Relaxed crystal structures

Li2Ni2O3 (R-3m), relaxed in r2SCAN:
{"group": "R-3m", "cell": {"a": 3.041, "c": 22.155}, "sites": [["Li", "6c", 0, 0, 0.1341], ["Ni", "6c", 0, 0, 0.386], ["O", "3a", 0, 0, 0], ["O", "6c", 0, 0, 0.2274]]}

Li5Cr3O7 (P21/m), relaxed in r2SCAN:
{"group": "P2_1/m", "cell": {"a": 5.176, "b": 2.918, "c": 16.961, "beta": 95.61}, "sites": [["O", "2e", 0.2256, 0.25, -0.0014], ["Cr", "2e", 0.9397, 0.25, 0.0697], ["Li", "2e", 0.4406, 0.75, 0.0695], ["O", "2e", 0.6537, 0.25, 0.1407], ["O", "2e", 0.1056, 0.75, 0.138], ["Cr", "2e", 0.8196, 0.75, 0.2094], ["Li", "2e", 0.3204, 0.25, 0.2074], ["O", "2e", 0.9831, 0.25, 0.2773], ["O", "2e", 0.5348, 0.75, 0.2805], ["Cr", "2e", 0.6951, 0.25, 0.3499], ["Li", "2e", 0.2149, 0.75, 0.3432], ["O", "2e", 0.8746, 0.75, 0.419], ["O", "2e", 0.4046, 0.25, 0.4176], ["Li", "2e", 0.5598, 0.75, 0.4606], ["Li", "2e", 0.0846, 0.25, 0.4524]]}

Li4Cr2O5 (C2/m), relaxed in r2SCAN:
{"group": "I2/m", "cell": {"a": 5.202, "b": 2.935, "c": 24.292, "beta": 90.53}, "sites": [["O", "4i", 0.0241, 0, 0.249], ["Cr", "4i", 0.3338, 0, 0.2985], ["Li", "4i", 0.3334, 0, 0.7972], ["O", "4i", 0.643, 0, 0.348], ["O", "4i", 0.6943, 0, 0.8454], ["Cr", "4i", 0.0068, 0, 0.8959], ["Li", "4i", 0.981, 0, 0.391], ["O", "4i", 0.3477, 0, 0.4425], ["O", "4i", 0.3164, 0, 0.944], ["Li", "4i", 0.6763, 0, 0.4747], ["Li", "4i", 0.648, 0, 0.9645]]}

Li4V2O5 (C2/m), relaxed in r2SCAN:
{"group": "I2/m", "cell": {"a": 5.205, "b": 2.967, "c": 24.333, "beta": 91.48}, "sites": [["O", "4i", 0.0185, 0, 0.2491], ["V", "4i", 0.3327, 0, 0.2981], ["Li", "4i", 0.3319, 0, 0.7977], ["O", "4i", 0.6489, 0, 0.3469], ["O", "4i", 0.6866, 0, 0.8454], ["V", "4i", 0.0046, 0, 0.8947], ["Li", "4i", 0.9822, 0, 0.3912], ["O", "4i", 0.3416, 0, 0.4428], ["O", "4i", 0.3117, 0, 0.9443], ["Li", "4i", 0.6738, 0, 0.4748], ["Li", "4i", 0.6484, 0, 0.9649]]}

Li4Ni5O7 (P-3m1), relaxed in r2SCAN:
{"group": "P-3m1", "cell": {"a": 3.028, "c": 17.161}, "sites": [["Ni", "1a", 0, 0, 0], ["Ni", "2d", "1/3", "2/3", 0.1363], ["Ni", "2d", "1/3", "2/3", 0.4317], ["O", "2d", "1/3", "2/3", 0.9321], ["O", "2c", 0, 0, 0.2054], ["O", "2d", "1/3", "2/3", 0.6374], ["O", "1b", 0, 0, 0.5], ["Li", "2d", "1/3", "2/3", 0.7582], ["Li", "2c", 0, 0, 0.3261]]}

Li4Mg5O7 (P-3m1), relaxed in r2SCAN:
{"group": "P-3m1", "cell": {"a": 3.029, "c": 17.573}, "sites": [["Mg", "1a", 0, 0, 0], ["Mg", "2d", "1/3", "2/3", 0.1372], ["Mg", "2d", "1/3", "2/3", 0.4314], ["O", "2d", "1/3", "2/3", 0.9314], ["O", "2c", 0, 0, 0.2061], ["O", "2d", "1/3", "2/3", 0.6375], ["O", "1b", 0, 0, 0.5], ["Li", "2d", "1/3", "2/3", 0.7543], ["Li", "2c", 0, 0, 0.3229]]}

Li2UO4 (Cmce), relaxed in r2SCAN:
{"group": "Cmce", "cell": {"a": 5.865, "b": 10.697, "c": 5.314}, "sites": [["Li", "8f", 0, 0.1838, 0.4378], ["U", "4a", 0, 0, 0], ["O", "8e", 0.25, 0.0897, 0.25], ["O", "8f", 0, 0.1468, 0.7978]]}

Li2Ni2O3 (Pmmm), relaxed in r2SCAN:
{"group": "Pmmm", "cell": {"a": 3.924, "b": 2.832, "c": 5.807}, "sites": [["Ni", "1a", 0, 0, 0], ["Ni", "1c", 0, 0, 0.5], ["O", "1d", 0.5, 0, 0.5], ["O", "2r", 0, 0.5, 0.2158], ["Li", "2t", 0.5, 0.5, 0.2879]]}

Li2Ni2O3 (R-3m), relaxed in r2SCAN:
{"group": "R-3m", "cell": {"a": 3.041, "c": 44.316}, "sites": [["Ni", "3a", 0, 0, 0], ["Ni", "3b", 0, 0, 0.5], ["Ni", "6c", 0, 0, 0.3859], ["O", "6c", 0, 0, 0.3072], ["O", "6c", 0, 0, 0.0792], ["O", "6c", 0, 0, 0.1935], ["Li", "6c", 0, 0, 0.2401], ["Li", "6c", 0, 0, 0.1258]]}
